Relaxed structures: amorphous Hf36Al33Zr31 oxide

A learned potential made each cell by melting and quenching, and DFT then relaxed it at 0 K.

A cell of the glass, with its volume free (Al12Hf13O66Zr11), relaxed in r2SCAN+rVV10:
102
Lattice="10.4841 0 0 0 10.4841 0 0 0 10.4841" pbc="T T T"
O 1.768 5.204 0.048
O 8.234 1.703 0.143
O 5.015 3.365 0.163
Hf 2.082 0.739 0.299
Hf 0.277 8.472 0.292
O 4.333 0.515 0.408
Zr 6.218 1.482 0.374
O 2.271 2.781 0.563
Al 0.752 3.703 0.652
O 7.353 7.877 0.757
O 8.07 4.302 0.857
Al 9.675 1.012 0.978
O 4.448 8.351 1.039
Al 7.96 6.108 1.162
O 0.466 10.253 1.244
O 3.727 5.892 1.568
O 1.558 7.433 1.612
O 10.295 2.513 1.671
O 6.285 10.279 1.756
O 6.211 5.947 1.912
Hf 5.152 4.226 1.96
Al 1.991 5.724 2.016
O 9.605 8.156 1.989
Al 4.413 9.995 2.027
O 0.513 4.779 2.126
O 2.732 0.444 2.248
O 6.233 2.472 2.178
Al 4.993 7.273 2.423
Zr 7.795 9.116 2.408
O 8.809 0.432 2.518
Hf 9.263 3.871 2.773
O 8.502 5.799 2.958
O 3.565 3.608 3.122
O 6.555 7.937 3.423
O 4.712 0.716 3.528
Hf 0.438 7.845 3.506
O 4.12 8.679 3.453
Zr 2.787 1.71 3.783
O 1.964 6.26 3.788
O 6.03 4.164 3.991
O 8.409 2.445 4.052
O 4.655 6.251 4.052
Al 9.455 0.695 4.201
Zr 6.304 2.04 4.186
O 0.769 0.851 4.273
Hf 6.932 6.053 4.275
O 9.361 9.211 4.348
O 10.315 3.89 4.58
Al 3.239 7.425 4.637
O 1.803 8.706 4.679
Hf 4.185 4.426 5.091
O 10.3 6.82 5.145
O 6.671 0.204 5.169
Hf 4.794 9.9 5.172
O 4.525 2.409 5.308
O 2.315 3.463 5.389
O 3.012 0.412 5.498
Hf 1.036 5.141 5.526
Al 1.323 10.24 5.641
O 8.073 4.947 5.681
O 7.363 7.292 5.829
O 9.08 1.031 5.979
O 4.262 8.14 5.973
O 2.993 5.932 6.098
Zr 8.998 3.214 6.171
Hf 9.16 8.248 6.173
O 6.901 2.621 6.301
O 5.695 5.168 6.528
O 0.299 9.304 6.81
O 1.112 1.145 6.929
Zr 2.912 2.13 7.061
O 10.406 4.715 7.106
O 5.087 0.086 7.16
Al 7.523 5.927 7.172
Hf 7.069 0.756 7.254
Zr 4.575 6.727 7.449
O 8.182 9.559 7.458
Al 6.129 3.522 7.686
O 4.379 3.458 7.776
O 9.017 6.895 7.811
Zr 10.093 0.461 8.061
O 8.816 2.119 8.109
O 1.941 3.473 8.205
O 7.584 4.412 8.338
O 6.469 6.993 8.28
O 3.967 8.217 8.663
O 3.076 1.063 8.82
O 6.318 2.041 8.778
Hf 10.443 5.746 8.948
Hf 4.431 10.063 9.045
O 3.901 5.812 9.129
O 1.178 7.29 9.246
Zr 7.728 8.299 9.285
O 6.457 9.992 9.38
Zr 3.269 3.909 9.562
O 9.435 9.418 9.597
Al 8.447 3.285 9.658
O 0.31 1.21 9.798
O 10.091 3.955 9.798
O 2.291 9.286 10.204
Zr 3.061 7.287 10.35
O 9.265 6.636 10.36

A cell of the glass, with its volume free (Al12Hf13O66Zr11), relaxed in r2SCAN+rVV10:
102
Lattice="10.6344 0 0 0 10.6344 0 0 0 10.6344" pbc="T T T"
Hf 6.771 3.471 0.082
O 8.718 9.637 0.235
O 5.862 7.422 0.613
O 3.415 7.468 0.807
Hf 1.841 8.915 0.841
O 3.619 10.177 0.866
O 6.275 10.022 0.955
Al 2.268 1.209 1.127
O 1.066 2.536 1.079
O 8.411 3.509 1.331
O 5.819 4.785 1.41
Al 10.296 6.043 1.576
O 0.98 7.188 1.578
O 5.796 1.968 1.736
O 3.256 4.802 1.817
O 1.197 10.621 1.85
Al 4.555 3.392 1.91
Hf 7.19 6.427 1.911
Zr 4.82 8.805 1.903
O 9.292 1.011 2.324
O 3.234 2.173 2.292
O 10.612 4.436 2.272
Zr 8.107 10.032 2.264
O 9.073 6.763 2.609
Hf 2.734 6.662 2.689
O 6.921 8.238 2.796
Hf 1.771 3.58 2.917
O 2.605 8.764 2.875
Hf 9.185 2.945 3.118
Al 0.105 0.269 3.249
O 4.53 7.166 3.236
O 9.742 9.268 3.319
O 0.416 2.185 3.627
O 6.448 5.823 3.64
Hf 5.56 1.181 3.69
O 7.155 0.058 3.84
O 4.862 9.649 3.813
O 4.954 3.404 3.925
O 1.842 5.465 3.964
O 7.279 2.534 4.055
O 8.557 4.489 4.227
Al 6.619 4.227 4.296
Al 9.361 7.786 4.367
O 1.136 0.067 4.741
Zr 5.963 7.621 4.704
Hf 2.88 9.707 4.718
O 3.772 0.941 4.828
O 2.312 3.163 4.819
O 9.316 1.324 5.174
O 10.306 6.529 5.215
O 7.904 7.052 5.299
Al 1.35 6.26 5.445
O 2.215 7.853 5.428
Al 7.682 1.932 5.778
Hf 0.753 2.083 5.808
Hf 3.942 2.716 5.817
O 5.884 1.577 5.855
O 9.269 8.937 5.883
O 10.573 3.84 5.975
O 6.666 4.662 5.988
Hf 8.939 5.05 6.113
O 4.765 6.741 6.118
Al 9.306 10.596 6.29
O 6.496 8.89 6.382
O 3.816 9.519 6.67
Al 8.023 8.054 6.878
O 8.272 3.124 6.971
O 2.066 5.824 6.983
O 2.376 2.163 7.083
O 7.832 0.654 7.234
Hf 5.552 10.545 7.189
O 10.598 0.447 7.36
O 4.356 3.893 7.441
Zr 3.211 7.644 7.38
Zr 5.672 5.474 7.517
O 7.581 6.472 7.823
O 9.928 5.754 7.917
O 4.591 1.326 8.303
O 8.54 8.861 8.441
Al 8.18 2.228 8.484
O 4.6 6.906 8.706
Zr 1.138 5.686 8.805
Hf 3.053 2.934 8.886
O 1.919 7.541 8.958
O 0.992 3.52 9.063
O 5.786 9.806 9.061
Al 8.661 5.743 9.193
Zr 9.922 10.314 9.175
O 8.4 3.942 9.42
O 6.063 4.974 9.491
O 9.507 1.632 9.577
O 6.848 1.788 9.632
O 2.945 4.93 9.588
Zr 7.188 8.64 10.048
O 0.901 9.749 9.975
O 2.869 1.363 10.121
Zr 4.995 0.842 10.291
O 10.339 5.454 10.484
Zr 4.459 5.803 10.545
O 4.623 3.092 10.551
Zr 10.292 3.305 10.571
O 8.124 6.726 10.574

A cell of the glass, with its volume free (Al12Hf13O66Zr11), relaxed in r2SCAN+rVV10:
102
Lattice="10.5581 0 0 0 10.5581 0 0 0 10.5581" pbc="T T T"
O 0.988 1.893 0.066
O 3.448 3.746 0.119
O 2.502 6.43 0.089
O 6.237 0.672 0.194
O 10.105 6.919 0.313
O 6.7 3.788 0.446
Hf 5.049 2.591 0.462
O 0.998 4.468 0.491
O 3.158 9.089 0.461
O 3.59 1.032 0.609
O 7.107 6.406 0.799
O 0.55 9.748 0.819
O 8.218 8.926 0.949
Zr 10.276 3.042 1.233
Al 2.663 5.018 1.328
O 5.617 8.444 1.479
Hf 7.806 0.279 1.551
O 8.993 4.688 1.702
Zr 4.33 10.085 1.855
Al 7.336 3.685 2.074
O 8.431 2.223 2.203
Hf 10.118 6.393 2.199
O 4.148 5.759 2.25
O 5.653 2.86 2.542
O 1.48 5.989 2.556
Al 0.3 9.849 2.592
O 6.14 0.242 2.692
O 2.823 3.67 2.731
Hf 6.467 7.073 2.681
O 10.394 8.23 3.082
O 0.268 2.459 3.16
O 6.746 4.969 3.218
O 3.367 8.844 3.176
O 9.246 10.517 3.167
O 3.64 0.857 3.383
O 8.445 6.71 3.458
O 1.314 0.186 3.718
Zr 2.88 6.938 3.682
Hf 4.739 4.468 3.787
Al 9.354 1.665 3.885
Hf 2.247 2.315 4.008
O 6.983 8.637 4.086
O 5.104 7.035 4.213
Zr 5.594 1.351 4.354
O 7.665 1.845 4.566
Zr 8.884 8.503 4.622
O 4.225 2.815 4.767
O 9.692 4.571 4.829
O 1.655 7.871 4.938
Hf 2.801 9.892 4.887
Hf 7.886 5.256 5.014
O 3.256 5.4 4.984
O 4.975 10.133 5.069
Al 5.533 8.461 5.237
O 5.932 4.743 5.6
O 9.86 1.556 5.663
O 1.508 3.291 5.917
O 2.883 1.093 6.083
O 8.26 6.874 6.079
O 3.66 8.449 6.246
Al 8.139 1.907 6.303
O 1.176 9.82 6.35
O 8.79 9.26 6.413
O 6.219 1.747 6.62
O 8.134 3.725 6.624
Zr 10.28 4.223 6.793
O 0.869 5.962 6.751
Hf 2.714 4.879 6.851
O 6.101 8.326 6.904
Hf 0.949 1.149 6.954
Hf 1.643 7.957 7.009
O 4.036 3.461 7.278
Zr 6.082 3.787 7.38
Al 7.816 8.105 7.411
Al 3.974 1.642 7.515
Al 4.529 8.886 7.747
O 4.794 0.066 7.988
O 8.286 1.404 8.014
O 10.519 2.561 7.996
O 2.84 6.595 8.123
O 1.702 4.287 8.546
O 2.536 1.629 8.62
O 9.716 5.144 8.623
O 2.736 9.085 8.581
Hf 6.576 0.698 8.719
O 6.673 5.074 8.681
O 0.369 7.912 8.67
O 0.224 0.122 8.778
O 7.533 9.458 8.884
O 5.423 2.408 9.007
O 8.167 7.242 9.029
Al 9.638 1.641 9.229
O 4.947 7.963 9.251
Hf 0.863 5.999 9.38
Al 2.042 3.075 9.76
Al 3.27 7.747 9.795
Zr 9.664 9.05 9.917
Zr 8.151 5.095 9.986
Zr 2.068 0.02 10.076
O 9.094 3.122 10.148
Zr 6.684 8.047 10.273
O 8.976 0.552 10.488

A cell of the glass, with its volume free (Al12Hf13O66Zr11), relaxed in r2SCAN+rVV10:
102
Lattice="10.7158 0 0 0 10.7158 0 0 0 10.7158" pbc="T T T"
O 0.644 6.871 0.132
Al 7.356 5.008 0.174
O 1.606 2.104 0.34
O 8.492 6.551 0.313
Al 5.303 2.625 0.512
O 5.706 5.794 0.486
Al 9.938 7.937 0.587
Zr 4.505 9.879 0.678
Hf 1.078 0.229 0.868
Zr 2.518 3.751 1.044
Hf 8.621 2.052 1.241
Hf 2.157 7.687 1.195
O 9.688 0.416 1.26
O 0.512 9.031 1.445
O 3.046 5.703 1.502
O 4.125 8.047 1.521
O 6.201 10.005 1.723
O 7.692 4.694 1.915
Al 4.836 6.462 1.935
O 8.837 8.496 1.91
O 4.313 2.861 2.028
O 2.933 10.583 1.965
Hf 8.057 6.656 2.441
O 6.896 2.086 2.452
O 0.853 1.053 2.836
O 9.477 2.922 2.828
O 1.377 3.995 2.766
O 6.181 7.238 2.906
O 1.772 7.39 3.115
Zr 9.864 9.746 3.195
Zr 6.583 0.14 3.348
O 9.856 6.423 3.251
Al 0.406 2.656 3.475
O 4.298 5.868 3.569
O 8.506 0.31 3.745
Al 4.512 2.568 3.776
Zr 7.643 3.666 3.794
Zr 2.301 5.651 3.834
Hf 2.501 0.285 3.89
O 4.809 0.847 4.222
O 2.823 2.35 4.264
O 7.703 5.59 4.38
O 0.884 9.759 4.367
O 3.553 9.24 4.619
O 5.761 3.465 4.65
Hf 5.015 7.524 4.664
O 6.276 9.297 4.658
O 8.934 8.585 4.753
O 0.33 2.375 5.219
Hf 9.346 6.587 5.162
O 8.328 2.692 5.501
O 1.856 4.618 5.493
O 3.13 7.038 5.565
O 0.522 6.985 5.831
Zr 1.663 8.617 5.842
O 2.592 0.454 6.03
O 5.366 6.065 6.042
O 9.849 4.883 6.073
Zr 4.561 10.341 6.157
Hf 2.184 2.637 6.298
Al 9.927 3.171 6.341
Hf 7.585 9.143 6.289
O 8.892 0.014 6.69
O 6.472 0.357 6.7
O 5.415 8.466 6.696
Al 7.875 1.551 6.811
O 4.021 3.222 6.762
Zr 5.639 4.18 6.783
Al 0.805 5.413 6.803
O 8.255 7.238 6.881
O 3.027 8.847 7.413
O 0.729 3.68 7.478
Hf 3.975 6.968 7.474
O 0.583 9.606 7.49
O 6.841 2.777 7.758
O 2.2 6.01 7.766
O 9.359 2.366 7.856
O 4.27 0.259 8.066
O 1.989 1.74 8.185
O 5.07 5.455 8.41
O 10.563 6.08 8.417
O 7.594 9.267 8.359
Hf 2.196 10.469 8.434
Zr 9.486 10.28 8.607
Zr 8.783 6.755 8.792
Hf 6.118 10.703 8.926
Al 8.044 2.933 9.145
O 7.925 4.893 9.153
Hf 0.543 2.704 9.291
O 7.938 0.956 9.405
Al 1.437 6.063 9.418
O 0.32 0.499 9.612
O 9.633 8.523 9.666
O 5.322 9.134 9.779
O 3.156 6.717 9.887
Al 4.41 5.442 10.022
O 1.445 4.389 10.068
O 9.488 2.973 10.387
O 4.15 3.74 10.41
O 2.449 9.757 10.352
O 5.216 1.001 10.566
O 6.942 3.164 10.7

A cell of the glass, with its volume free (Al12Hf13O66Zr11), relaxed in r2SCAN+rVV10:
102
Lattice="10.6331 0 0 0 10.6331 0 0 0 10.6331" pbc="T T T"
Zr 1.205 3.603 0.011
O 6.21 1.238 0.063
O 4.058 7.006 0.348
O 10.542 10.216 0.489
O 10.289 2.131 0.63
O 1.962 5.675 0.581
O 5.227 4.677 0.715
Al 6.664 5.806 0.699
O 10.265 4.64 0.899
O 9.347 7.793 0.951
Hf 1.778 9.426 1.056
Hf 8.655 3.29 1.305
Hf 0.232 6.555 1.339
Zr 5.034 8.451 1.634
O 7.902 5.109 1.721
O 2.263 3.56 1.831
O 6.76 7.249 1.825
O 1.711 0.693 1.891
O 8.43 0.837 1.852
Al 6.569 1.054 1.85
Hf 3.6 5.511 1.873
Hf 8.369 9.341 1.9
O 6.448 9.9 2.149
O 3.512 9.611 2.23
O 6.985 2.754 2.433
O 1.249 7.966 2.443
Hf 10.462 1.057 2.507
O 4.984 1.363 2.665
O 4.253 7.067 2.986
O 10.059 9.839 3.031
O 10.022 3.006 3.18
O 10.041 6.416 3.227
O 4.894 4.759 3.338
Zr 3.184 0.687 3.353
Zr 8.01 6.294 3.364
O 2.226 5.444 3.742
Zr 1.659 3.506 3.754
Hf 5.473 2.93 3.897
O 8.344 8.305 3.935
O 3.414 2.665 4.143
Hf 0.045 8.264 4.162
O 1.146 1.403 4.251
Al 4.834 6.106 4.509
O 8.017 4.56 4.619
O 6.468 6.746 4.645
O 8.596 1.28 5.087
O 3.047 10.423 5.095
Hf 9.359 3.058 5.215
O 1.837 8.088 5.181
O 5.749 1.896 5.48
O 0.53 4.198 5.535
Hf 1.73 6.069 5.709
O 5.391 9.123 5.725
O 0.109 9.98 5.736
O 3.778 6.698 5.786
O 10.375 7.038 5.791
Al 1.562 0.462 5.912
O 5.506 4.703 5.866
Hf 7.104 8.245 5.891
Al 7.233 4.891 6.19
Zr 3.542 8.7 6.359
O 2.79 4.465 6.604
O 10.46 1.991 6.666
O 8.737 9.048 6.71
Zr 9.069 0.439 6.89
O 7.617 6.413 6.933
O 2.391 1.712 6.966
O 8.17 3.621 7.026
Al 5.67 1.528 7.125
Al 4.431 4.586 7.279
Hf 0.198 8.467 7.268
O 2.003 9.822 7.367
O 7.1 0.537 7.484
Zr 1.249 3.316 7.496
O 1.52 6.877 7.655
O 5.3 3.112 8.014
O 6.588 8.373 8.103
O 4.777 0.449 8.22
O 3.798 8.039 8.334
Al 7.878 7.158 8.499
O 4.51 5.72 8.637
Al 8.752 3.243 8.688
O 10.329 10.016 8.65
Zr 2.865 0.656 8.819
O 10.352 3.928 8.82
O 9.53 7.563 8.774
O 8.965 1.494 8.862
O 2.173 4.474 9.065
Al 5.276 7.454 9.167
O 1.164 1.813 9.301
Hf 2.615 6.516 9.326
Zr 6.595 10.271 9.334
O 6.831 6.481 9.746
Al 10.329 0.877 9.815
O 3.57 2.285 10.127
Zr 5.323 3.024 10.087
O 7.708 3.558 10.126
Al 9.874 8.784 10.056
O 2.829 9.912 10.161
O 5.478 8.916 10.303
O 0.996 7.88 10.367
O 8.174 9.586 10.367
